Relaxed structures from a DFT study of antisite disorder in Al5Mo (R-3c); long-range order parameter -0.01, where 1 is ordered and 0 random

They can include metastable forms, forms that only their symmetry keeps from distorting, and reference structures, such as a clean host or a free molecule. Many lattices were held, and may come from another functional. Learned potentials proposed many of the starting structures, and made any amorphous part.

A periodic cell (160 Al and 32 Mo atoms), relaxed in PBEsol with the lattice free:
192
Lattice="-9.6668 5.6371 9.1584 -9.7519 -5.5598 -9.3066 0.109 -11.1061 9.1708" pbc="T T T"
Al -7.143 -4.163 -4.794
Al -9.62 -5.608 -4.705
Al -12.159 -4.248 -4.653
Al -9.708 -2.864 -4.662
Al -14.546 -2.753 -4.737
Al -9.571 -8.236 -4.55
Mo -11.966 -6.941 -4.627
Al -15.427 -1.399 -2.507
Al -10.308 -9.793 -2.4
Al -12.827 -8.391 -2.414
Al -10.458 -7.006 -2.359
Al -12.952 -5.664 -2.409
Al -8.02 -5.676 -2.44
Al -10.515 -4.208 -2.403
Al -8.127 -2.828 -2.447
Al -5.648 -4.217 -2.299
Al -13.032 -2.858 -2.346
Al -5.667 -1.459 -2.339
Mo -7.989 -8.428 -2.246
Al -14.671 -0.062 -0.259
Al -9.762 -14.037 -0.203
Al -16.993 -1.596 -0.198
Al -9.725 -11.259 -0.091
Al -9.705 -8.29 -0.137
Mo -12.183 -6.941 -0.112
Al -7.26 -6.938 -0.062
Al -14.572 -5.611 -0.076
Al -9.817 -5.559 -0.095
Al -4.954 -5.538 -0.07
Al -12.217 -4.214 -0.075
Al -7.342 -4.16 -0.079
Al -2.512 -4.036 -0.054
Al -9.79 -2.806 -0.135
Mo -5.006 -2.829 -0.067
Al -12.224 -1.363 -0.128
Al -9.767 -0.004 -0.088
Al -12.068 -12.612 0.001
Al -12.03 -9.759 -0.036
Al -7.32 -9.758 -0.034
Al -14.637 -2.876 0.019
Al -7.337 -1.45 -0.046
Mo -2.399 -1.355 0.037
Al -4.901 -0.093 0.037
Al -0.017 -0.087 0.077
Mo -11.383 0.078 2.007
Al -9.002 -9.757 2.125
Al -16.09 -8.235 2.149
Mo -11.213 -8.219 2.105
Al -18.542 -4.077 2.11
Al -16.1 0.141 2.127
Al -8.779 -15.259 2.165
Al -11.261 -13.945 2.194
Al -8.87 -12.588 2.164
Al -13.674 -12.476 2.164
Al -6.334 -11.145 2.184
Al -13.559 -9.707 2.209
Mo -3.977 -9.631 2.241
Al -6.369 -8.208 2.238
Al -13.68 -6.977 2.157
Al -8.847 -6.858 2.237
Al -3.998 -6.823 2.227
Mo -1.65 -5.455 2.241
Al -16.12 -5.373 2.205
Mo -6.504 -5.422 2.171
Al -8.874 -4.079 2.232
Al -4.032 -4.073 2.187
Al -11.321 -2.701 2.206
Al -18.489 -1.335 2.201
Al -13.745 -1.183 2.164
Mo -11.272 -11.233 2.301
Al -11.27 -5.553 2.266
Al -13.734 -4.018 2.345
Al -6.342 -2.715 2.267
Al -1.593 -2.739 2.315
Al -8.959 -1.272 2.346
Mo -4.015 -1.298 2.286
Al -8.992 1.395 2.342
Mo -16.085 -2.59 2.364
Al -1.606 -0.077 2.373
Al -6.372 -0.004 2.436
Al -4.038 1.381 2.353
Al -9.61 -8.254 4.332
Al -7.13 -12.586 4.39
Mo -14.328 -11.121 4.375
Al -7.281 -9.695 4.383
Al -12.029 -9.617 4.402
Mo -7.322 -6.878 4.436
Al -16.906 -6.806 4.447
Al -11.963 -1.261 4.371
Mo -16.828 -1.237 4.385
Al -12.032 1.42 4.425
Al -12.041 -12.51 4.5
Al -9.655 -11.138 4.461
Al -4.768 -11.086 4.45
Al -2.408 -9.599 4.538
Al -14.525 -8.344 4.475
Al -4.886 -8.264 4.491
Al -12.032 -6.92 4.491
Al -2.437 -6.787 4.505
Al -14.451 -5.47 4.518
Al -4.935 -5.506 4.484
Mo -12.084 -4.123 4.471
Al -7.271 -4.083 4.531
Al -2.329 -4.062 4.498
Al -9.717 -2.655 4.529
Al -4.682 -2.583 4.545
Mo -4.702 -13.832 4.6
Al -9.643 -5.46 4.616
Al -16.907 -3.945 4.552
Al -14.429 -2.622 4.569
Al -7.201 1.454 4.646
Al -7.277 -1.251 4.681
Al -14.532 0.125 4.669
Mo -9.585 0.195 4.693
Mo -4.844 0.136 4.785
Al -15.339 -9.693 6.597
Al -12.896 -11.03 6.677
Al -10.455 -9.643 6.714
Al -17.756 -8.306 6.657
Al -7.953 -8.239 6.699
Al -17.661 -5.49 6.727
Al -10.423 -4.063 6.746
Al -12.85 -2.662 6.729
Al -10.581 1.557 6.737
Mo -12.977 2.853 6.652
Mo -8.127 2.909 6.697
Al -10.48 -12.463 6.775
Al -8.02 -11.123 6.762
Al -5.626 -9.735 6.782
Mo -12.867 -8.255 6.777
Mo -5.509 -7.007 6.793
Al -10.386 -6.935 6.792
Al -0.742 -6.929 6.798
Al -12.81 -5.495 6.752
Al -5.583 -4.235 6.807
Al -5.695 -1.369 6.839
Al -3.179 -11.194 6.909
Al -0.852 -9.759 6.926
Al -3.183 -8.324 6.905
Al -15.168 -6.864 6.859
Al -3.173 -5.577 6.883
Mo -8.047 -5.48 6.857
Al -15.287 -4.09 6.884
Al -8.05 -2.808 6.903
Mo -15.31 -1.43 6.879
Al -10.464 -1.261 6.865
Al -12.979 0.054 6.861
Al -5.777 1.472 6.941
Al -10.542 4.173 6.869
Al -8.186 0.18 6.969
Al -16.898 -9.676 8.983
Al -12.112 -9.696 8.97
Al -16.911 -6.923 9.025
Al -7.129 -6.936 8.996
Al -9.638 2.787 9.023
Al -4.725 -8.374 9.086
Al -9.538 -8.335 9.089
Al -14.402 -8.153 9.133
Al -12.007 -6.874 9.053
Al -4.725 -5.618 9.102
Al -9.6 -5.453 9.054
Al -7.194 -4.193 9.084
Al -12.013 -3.958 9.135
Al -4.748 -2.843 9.138
Al -14.401 -2.645 9.124
Mo -2.402 -9.898 9.247
Al -7.2 -9.782 9.219
Al -14.408 -5.395 9.179
Al -9.615 -2.648 9.223
Al -7.243 -1.42 9.197
Al -12.046 -1.143 9.166
Mo -7.255 1.192 9.214
Al -9.664 0.06 9.315
Mo -16.129 -8.261 11.201
Al -11.245 -8.282 11.293
Al -6.395 -8.267 11.392
Al -8.767 -6.886 11.356
Mo -13.448 -6.728 11.363
Al -11.242 -5.344 11.4
Al -8.788 -4.042 11.397
Al -13.657 -9.499 11.454
Al -6.3 -5.394 11.49
Al -11.239 -2.51 11.459
Mo -8.655 -1.366 11.513
Al -11.988 -6.892 13.633
Mo -7.305 -3.926 13.627
Al -9.649 0.109 13.566
Al -9.525 -8.177 13.685
Al -7.099 -6.737 13.746
Al -9.641 -5.343 13.694
Al -9.645 -2.638 13.706
Al -8.079 -5.519 15.942

A periodic cell (160 Al and 32 Mo atoms), relaxed in PBEsol with the lattice free:
192
Lattice="7.4219 -7.084 9.1844 12.1725 -1.4325 -9.0317 7.3005 9.6668 9.0871" pbc="T T T"
Mo 13.042 -0.082 -6.772
Al 13.06 -2.755 -6.651
Al 10.6 -1.26 -6.707
Al 9.538 -0.034 -4.581
Al 12.069 1.363 -4.612
Al 14.637 2.672 -4.585
Al 12.083 -1.348 -4.492
Al 14.556 -0.051 -4.484
Al 14.633 -2.843 -4.4
Al 11.224 2.986 -2.35
Al 8.837 -1.354 -2.301
Al 16.29 -0.277 -2.3
Al 11.248 0.076 -2.271
Al 16.308 2.504 -2.287
Mo 13.784 -4.346 -2.194
Al 11.405 -2.781 -2.233
Al 13.816 -1.467 -2.202
Al 6.316 0.1 -2.246
Al 13.725 1.387 -2.241
Al 8.854 1.452 -2.243
Al 16.175 -5.741 -2.125
Mo 16.142 -3.065 -2.144
Mo 14.685 2.911 -0.153
Al 12.106 1.486 -0.092
Al 9.728 2.754 -0.057
Al 12.224 4.16 -0.108
Al 12.186 -4.148 0.041
Al 17.182 -1.664 -0.029
Al 12.169 -1.24 0.038
Mo 9.707 -0.031 0.046
Al 7.318 1.378 -0.01
Al 16.973 1.362 0.007
Al 17.19 -7.064 0.123
Al 14.542 -5.652 0.083
Al 17.157 -4.361 0.125
Al 9.809 -2.785 0.109
Al 14.636 -2.843 0.057
Al 7.316 -1.366 0.055
Al 4.817 -0.134 0.148
Al 0.063 -0.006 0.079
Al 14.553 0.144 0.079
Al 19.481 2.523 0.109
Al 17.063 6.954 0.069
Al 17.096 4.123 0.16
Al 19.538 5.382 0.172
Al 14.638 5.524 0.223
Mo 19.578 -3.068 0.25
Mo 10.712 -4.295 2.241
Mo 8.233 2.565 2.249
Al 13.16 2.576 2.154
Al 3.309 2.734 2.236
Al 10.527 4.063 2.175
Al 13.045 -2.864 2.272
Mo 5.896 -1.798 2.292
Al 20.396 -1.467 2.345
Al 8.118 -0.167 2.266
Al 17.984 0.016 2.281
Al 5.733 1.125 2.277
Al 10.669 1.23 2.251
Mo 15.602 1.228 2.307
Mo 20.445 1.254 2.278
Al 5.775 3.899 2.25
Al 15.464 3.933 2.312
Al 12.927 5.437 2.301
Al 15.466 -7.02 2.402
Al 12.989 -5.649 2.365
Mo 17.814 -5.638 2.374
Al 20.347 -4.466 2.376
Al 15.481 -4.285 2.368
Al 17.949 -2.887 2.386
Al 10.654 -1.557 2.395
Al 15.608 -1.426 2.393
Mo 3.206 0.045 2.378
Al 17.822 5.563 2.436
Al 15.419 6.976 2.44
Al 13.215 -0.119 2.472
Al 17.98 2.652 2.464
Al 20.358 3.989 2.466
Al 8.347 -3.033 2.561
Mo 4.801 2.568 4.43
Al 4.905 -0.264 4.508
Al 9.799 2.616 4.502
Al 12.312 3.995 4.506
Al 9.926 -5.516 4.599
Al 17.099 -4.338 4.607
Al 12.244 -4.222 4.643
Al 14.664 -2.872 4.606
Al 19.678 -2.858 4.629
Al 22.088 -1.643 4.605
Al 7.42 -1.522 4.608
Al 19.599 0.039 4.573
Al 7.311 1.277 4.559
Al 17.107 1.33 4.624
Al 21.904 1.337 4.642
Al 14.776 2.596 4.576
Al 7.268 3.942 4.582
Al 9.804 5.351 4.61
Al 14.678 5.58 4.603
Al 12.124 6.811 4.608
Mo 17.075 6.93 4.645
Mo 14.368 8.293 4.614
Al 14.542 -5.78 4.728
Al 5.002 -2.911 4.657
Al 12.326 -1.472 4.706
Al 17.218 -1.484 4.662
Al 9.871 -0.154 4.651
Al 12.347 1.248 4.693
Al 21.904 4.108 4.685
Al 17.14 4.194 4.697
Al 19.463 5.536 4.691
Al 12.14 -7.172 4.755
Al 7.483 -4.324 4.759
Mo 14.748 -0.165 4.787
Mo 19.501 2.84 4.804
Mo 9.929 -2.809 4.878
Mo 16.264 -2.912 6.79
Mo 18.917 -1.434 6.774
Mo 6.5 -0.069 6.763
Al 8.887 1.276 6.807
Al 11.425 2.636 6.826
Mo 16.503 2.761 6.84
Al 14.007 4.071 6.844
Al 16.336 5.508 6.84
Mo 11.378 -5.665 6.852
Mo 13.968 -4.263 6.866
Al 21.192 -2.908 6.902
Al 8.843 -1.472 6.924
Al 21.288 -0.214 6.882
Al 11.401 -0.126 6.937
Mo 16.307 -0.128 6.859
Al 18.701 1.207 6.874
Mo 6.467 2.592 6.906
Al 21.163 2.595 6.91
Al 8.85 3.974 6.907
Al 6.457 5.396 6.87
Al 11.333 5.409 6.919
Al 8.964 6.774 6.928
Al 13.706 6.889 6.855
Al 6.566 -5.715 6.975
Al 9.085 -4.297 6.98
Al 11.552 -2.915 6.974
Al 6.462 -2.814 6.985
Al 23.64 -1.666 6.98
Al 13.954 -1.506 6.96
Mo 23.609 1.169 6.973
Al 14.088 1.38 6.987
Al 18.771 4.03 7.008
Al 11.277 8.326 6.953
Al 17.214 -1.509 8.936
Al 12.334 -4.396 9.046
Mo 7.482 -4.336 9.076
Al 9.774 -0.201 9.109
Al 19.616 -0.233 9.124
Al 7.387 1.207 9.089
Al 9.803 2.572 9.124
Al 12.146 4.039 9.126
Al 14.606 5.559 9.127
Al 9.904 -5.713 9.182
Al 14.794 -3.032 9.165
Al 9.828 -2.919 9.238
Al 12.303 -1.561 9.223
Al 14.718 -0.078 9.227
Al 22.043 1.203 9.197
Al 12.287 1.294 9.174
Al 16.883 1.359 9.171
Mo 14.485 2.903 9.225
Al 16.99 4.088 9.162
Al 12.085 6.806 9.177
Al 9.726 8.13 9.241
Al 19.509 2.468 9.328
Mo 9.688 5.284 9.257
Al 17.86 -0.241 11.348
Al 15.561 -1.702 11.44
Al 10.66 -1.503 11.403
Al 10.627 1.275 11.43
Al 15.615 3.895 11.427
Al 10.626 4.048 11.436
Al 13.124 -0.26 11.497
Al 13.132 2.505 11.49
Al 17.886 2.574 11.5
Al 13.2 5.265 11.539
Al 10.657 6.906 11.453
Mo 15.485 1.062 11.557
Al 20.312 1.164 11.576
Al 12.301 -1.716 13.671
Al 17.143 1.026 13.687
Al 14.845 2.548 13.731
Al 14.7 -0.308 13.767
Al 12.219 1.239 13.772
Al 12.224 3.961 13.777
Al 13.92 1.211 15.997
Al 16.393 2.525 16.025

A periodic cell (160 Al and 32 Mo atoms), relaxed in PBEsol with the lattice free:
192
Lattice="-9.7694 2.9001 -9.231 2.4628 -9.7262 -9.1219 -12.0849 -6.9519 9.1887" pbc="T T T"
Al -8.822 -6.735 -15.986
Mo -7.418 -4.143 -13.868
Al -12.109 -9.621 -13.789
Al -9.619 -8.18 -13.792
Mo -9.829 -5.475 -13.835
Al -4.949 -8.193 -13.714
Mo -7.232 -6.737 -13.695
Mo -3.215 -8.267 -11.627
Al -5.82 -4.174 -11.552
Al -10.692 -4.146 -11.632
Al -8.293 -2.786 -11.581
Al -10.379 -9.611 -11.493
Al -7.902 -8.208 -11.515
Al -10.514 -6.852 -11.546
Mo -8.223 -5.49 -11.47
Al -12.851 -11.062 -11.372
Al -5.549 -9.686 -11.377
Al -12.837 -8.33 -11.421
Mo -5.518 -6.866 -11.398
Al -7.243 -6.838 -9.264
Al -7.356 -4.14 -9.28
Al -16.962 -12.365 -9.165
Al -14.511 -11.068 -9.181
Al -2.454 -9.603 -9.219
Al -9.643 -8.272 -9.18
Al -4.79 -8.163 -9.188
Al -2.397 -6.883 -9.224
Al -12.168 -6.811 -9.152
Al -4.842 -5.452 -9.171
Al -9.752 -5.438 -9.222
Al -12.194 -4.051 -9.239
Al -9.793 -2.616 -9.177
Al -7.328 -1.356 -9.202
Al -9.739 0.07 -9.216
Al -9.754 2.788 -9.199
Al -9.678 -11.047 -9.115
Al -16.965 -9.601 -9.089
Al -12.093 -9.635 -9.147
Al 0.082 -8.378 -9.064
Al -14.583 -8.169 -9.127
Mo -14.597 -5.399 -9.15
Al -4.916 -2.745 -9.109
Mo -12.063 -12.358 -9.042
Al -4.841 -11.031 -9.044
Al -7.212 -9.618 -8.991
Al -13.777 -12.388 -6.975
Mo -3.91 -6.802 -7
Mo 0.907 -6.805 -7.046
Al -6.465 -5.454 -6.955
Al -16.342 -5.409 -6.977
Al -13.76 -1.269 -6.984
Mo -8.925 -1.24 -6.989
Al -11.348 0.118 -7.02
Al -16.183 -13.774 -6.913
Al -18.605 -12.429 -6.899
Al -13.761 -9.568 -6.884
Al -11.289 -8.242 -6.866
Al -8.849 -6.906 -6.898
Al -13.805 -6.781 -6.867
Al -1.646 -5.47 -6.856
Al -13.755 -4.053 -6.927
Al -8.88 -4.003 -6.879
Al -11.296 -2.622 -6.887
Al -4.022 -1.405 -6.907
Al -6.564 0.055 -6.857
Mo -8.917 1.455 -6.9
Al -8.738 -12.408 -6.777
Al -16.208 -10.951 -6.779
Al -11.269 -11.032 -6.845
Al -1.579 -11.039 -6.846
Al -8.82 -9.715 -6.779
Al -18.639 -9.566 -6.802
Al -3.972 -9.538 -6.808
Al -16.242 -8.206 -6.768
Al -6.284 -8.193 -6.804
Al -1.502 -8.138 -6.823
Al -11.278 -5.485 -6.846
Mo -4.108 -4.142 -6.845
Al -6.533 -2.67 -6.812
Mo -6.362 -10.951 -6.709
Al -0.043 -5.663 -4.685
Mo -7.234 -4.165 -4.697
Al -17.005 -4.075 -4.725
Al -9.701 0.092 -4.693
Al -4.948 0.067 -4.704
Al -9.496 -13.906 -4.561
Al -14.577 -13.796 -4.624
Al -12.124 -12.479 -4.585
Al -7.091 -12.541 -4.592
Al -14.582 -10.99 -4.555
Al -2.39 -9.694 -4.558
Al -12.175 -9.639 -4.608
Al -19.443 -8.287 -4.596
Al -2.545 -7.044 -4.596
Al -7.289 -6.922 -4.583
Al -4.95 -5.7 -4.647
Al -9.65 -5.409 -4.628
Al -14.568 -2.703 -4.596
Al -4.936 -2.706 -4.593
Mo -9.721 -2.645 -4.619
Al -2.472 -1.397 -4.562
Al -12.109 -1.3 -4.631
Mo -7.3 -1.214 -4.553
Al -17.012 -12.336 -4.525
Al -9.75 -11.178 -4.486
Al -4.76 -11.12 -4.525
Al -7.261 -9.747 -4.497
Mo -16.979 -9.591 -4.465
Mo -4.917 -8.467 -4.489
Al -9.718 -8.351 -4.497
Al -14.587 -8.223 -4.524
Al -17.022 -6.883 -4.54
Al -12.088 -6.839 -4.539
Al -14.59 -5.459 -4.503
Al -2.699 -4.248 -4.463
Al -12.077 -4.057 -4.518
Mo -10.578 -12.665 -2.394
Al -7.988 -5.438 -2.365
Al -5.568 -4.162 -2.445
Al -5.684 -1.37 -2.395
Al -10.55 -15.329 -2.252
Al -12.923 -13.931 -2.262
Al -8.037 -13.928 -2.324
Al -15.351 -12.456 -2.274
Al -12.898 -11.101 -2.316
Al -8.129 -8.357 -2.297
Al -17.742 -8.259 -2.265
Al -5.732 -7.066 -2.259
Al -20.241 -6.888 -2.315
Al -10.427 -6.851 -2.264
Mo -3.438 -5.878 -2.252
Al -17.802 -5.521 -2.278
Al -1.017 -4.309 -2.337
Al -10.407 -3.979 -2.332
Al -17.8 -2.742 -2.346
Mo -3.238 -2.675 -2.305
Al -0.833 -1.493 -2.293
Al -10.389 -1.294 -2.307
Al -3.343 0.019 -2.334
Al -5.578 -12.496 -2.181
Al -8.124 -11.257 -2.202
Al -10.496 -9.955 -2.155
Al -5.626 -9.775 -2.206
Al -15.355 -9.61 -2.231
Al -3.33 -8.483 -2.241
Al -12.774 -8.334 -2.215
Al -15.264 -6.815 -2.187
Al -12.838 -5.48 -2.158
Al -12.938 -2.67 -2.204
Mo -8.024 -2.728 -2.167
Al -15.335 -4.087 -2.097
Mo -9.592 -5.347 -0.185
Al -2.57 -4.176 -0.166
Al -9.633 -13.868 -0.071
Al -12.005 -12.432 -0.058
Mo -17.141 -4.066 -0.129
Al -4.887 -2.709 -0.095
Al -2.451 -1.388 -0.05
Al -14.533 -10.995 0.03
Al -7.254 -9.746 -0.016
Al -9.642 -8.335 -0.007
Al -14.372 -8.191 0
Mo -11.887 -6.919 0.021
Al -7.328 -6.917 0.021
Al -16.886 -6.799 0.012
Al -4.91 -5.595 -0.02
Al -19.4 -5.448 0.029
Al -7.225 -4.13 -0.049
Mo -9.569 -11.196 0.136
Mo -14.379 -5.462 0.107
Al -12.026 -4.072 0.09
Al -9.605 -2.657 0.068
Al -12.005 -9.681 0.153
Al -13.687 -6.941 2.247
Mo -8.993 -6.883 2.218
Al -16.181 -5.437 2.185
Al -9.018 -4.181 2.242
Al -8.957 -9.635 2.272
Al -11.274 -8.293 2.279
Mo -11.49 -5.485 2.296
Al -6.56 -5.497 2.307
Al -13.702 -4.036 2.282
Al -6.571 -2.741 2.304
Mo -11.339 -11.087 2.382
Al -13.758 -9.786 2.367
Al -9.589 -8.298 4.542
Al -11.994 -6.926 4.534
Al -14.514 -5.542 4.528
Al -12.075 -9.75 4.591
Mo -9.507 -5.583 4.674
Al -7.193 -4.207 4.686
Al -10.489 -7.006 6.858
